Relaxed structures from a DFT study of anatase TiO2 with 4 Ga for Ti and 4 Ta for Ti in 8 formula units; lowest arrangement found, stress-free

They can include metastable forms, forms that only their symmetry keeps from distorting, and reference structures, such as a clean host or a free molecule. Many lattices were held, and may come from another functional. Learned potentials proposed many of the starting structures, and made any amorphous part.

A crystal, started in the anatase structure (GaTaO4), loosely relaxed in PBEsol with the lattice free:
{"group": "P4_122", "cell": {"a": 5.408, "c": 9.985}, "sites": [["Ga", "4a", 0, 0.239, 0.5], ["O", "8d", 0.0028, 0.2509, 0.7013], ["O", "8d", 0.2512, 0.4976, 0.9534], ["Ta", "4b", 0.2403, 0.5, 0.75]]}

A crystal, started in the anatase structure (GaTaO4), relaxed in PBEsol with the lattice free:
{"group": "P2/c", "cell": {"a": 5.412, "b": 5.402, "c": 5.689, "beta": 118.63}, "sites": [["Ga", "2f", 0.5, 0.1132, 0.75], ["O", "4g", 0.1983, 0.3727, 0.6568], ["O", "4g", 0.2981, 0.1289, 0.3473], ["Ta", "2e", 0, 0.3665, 0.25]]}

A crystal, started in the anatase structure (GaTaO4), relaxed in r2SCAN+rVV10 with the lattice free:
{"group": "P2/c", "cell": {"a": 5.401, "b": 5.395, "c": 5.65, "beta": 118.7}, "sites": [["Ga", "2f", 0.5, 0.1146, 0.75], ["O", "4g", 0.2008, 0.3729, 0.6592], ["O", "4g", 0.2969, 0.1273, 0.3436], ["Ta", "2e", 0, 0.3644, 0.25]]}

A crystal, started in the anatase structure (GaTaO4), relaxed in LDA with the lattice free:
{"group": "P2/c", "cell": {"a": 5.363, "b": 5.354, "c": 5.653, "beta": 118.57}, "sites": [["Ga", "2f", 0.5, 0.1137, 0.75], ["O", "4g", 0.1991, 0.3717, 0.657], ["O", "4g", 0.299, 0.1282, 0.3466], ["Ta", "2e", 0, 0.366, 0.25]]}
